Relaxed surfaces of ScNb3O6 (P6322)

Miller indices refer to the conventional cell with roughly a = 5.0 Å, c = 10.8 Å. A slab's termination, or an adsorbate's site, needn't be the most stable one. Unless it was free, the lattice is the bulk crystal's, which may come from another functional.

A (11-20) slab (30 Nb, 60 O and 10 Sc atoms), relaxed in r2SCAN:
100
Lattice="8.7343 0 0 0 10.7869 0 0 0 28.36" pbc="T T F"
Nb 1.45 5.365 7.622
Nb 4.367 5.393 7.639
Nb 7.284 5.422 7.622
O 2.921 4.16 8.337
O 5.813 6.627 8.337
O 5.902 4.042 8.373
O 8.655 4.044 8.391
O 0.079 6.742 8.391
O 2.832 6.745 8.373
Sc 7.28 2.67 9.435
Sc 1.455 8.116 9.435
O 5.92 1.239 9.932
O 8.644 1.283 9.949
O 0.09 9.504 9.949
O 2.815 9.548 9.932
Nb 2.93 5.409 10.034
Nb 5.804 5.377 10.034
O 2.901 1.351 10.108
Nb 0 5.393 10.057
O 5.834 9.436 10.108
Nb 1.448 0.046 10.739
Nb 4.367 0 10.683
Nb 7.286 10.741 10.739
O 1.504 4.104 10.902
O 4.327 4.099 10.918
O 7.277 4.097 10.871
O 1.457 6.689 10.871
O 4.408 6.688 10.918
O 7.23 6.683 10.902
Sc 2.922 2.692 11.637
Sc 5.812 8.095 11.637
O 1.498 1.289 12.421
O 4.336 1.274 12.375
O 4.399 9.513 12.375
O 7.237 9.498 12.421
O 7.273 1.293 12.486
O 1.461 9.494 12.486
Nb 1.449 5.378 12.574
Nb 4.367 5.393 12.589
Nb 7.286 5.409 12.574
Nb 0 0 13.256
Nb 5.809 0.003 13.27
Nb 2.925 10.784 13.27
O 2.912 4.088 13.353
O 5.873 4.091 13.427
O 8.684 4.089 13.437
O 0.05 6.698 13.437
O 2.861 6.696 13.427
O 5.823 6.699 13.353
Sc 7.277 2.697 14.18
Sc 1.458 8.09 14.18
O 5.873 1.303 14.933
O 8.684 1.305 14.923
O 0.05 9.482 14.923
O 2.861 9.484 14.933
O 2.912 1.306 15.007
O 5.823 9.481 15.007
Nb 0 5.393 15.104
Nb 2.925 5.397 15.09
Nb 5.809 5.39 15.09
Nb 1.449 0.016 15.786
Nb 4.367 0 15.771
Nb 7.286 10.771 15.786
O 1.498 4.104 15.939
O 7.273 4.1 15.874
O 1.461 6.686 15.874
O 7.237 6.683 15.939
O 4.336 4.12 15.985
O 4.399 6.667 15.985
Sc 2.922 2.701 16.723
Sc 5.812 8.085 16.723
O 4.327 1.294 17.442
O 4.408 9.492 17.442
O 1.504 1.29 17.458
O 7.277 1.296 17.489
O 1.457 9.491 17.489
O 7.23 9.497 17.458
Nb 1.448 5.348 17.621
Nb 7.286 5.439 17.621
Nb 4.367 5.393 17.677
Nb 0 0 18.303
Nb 5.804 0.016 18.326
O 2.901 4.042 18.252
O 5.834 6.745 18.252
Nb 2.93 10.771 18.326
O 8.644 4.111 18.411
O 5.92 4.154 18.429
O 2.815 6.633 18.429
O 0.09 6.676 18.411
Sc 7.28 2.723 18.925
Sc 1.455 8.064 18.925
O 2.921 1.233 20.023
O 8.655 1.349 19.969
O 5.902 1.352 19.987
O 0.079 9.438 19.969
O 2.832 9.435 19.987
O 5.813 9.553 20.023
Nb 1.45 0.029 20.738
Nb 4.367 0 20.721
Nb 7.284 10.758 20.738
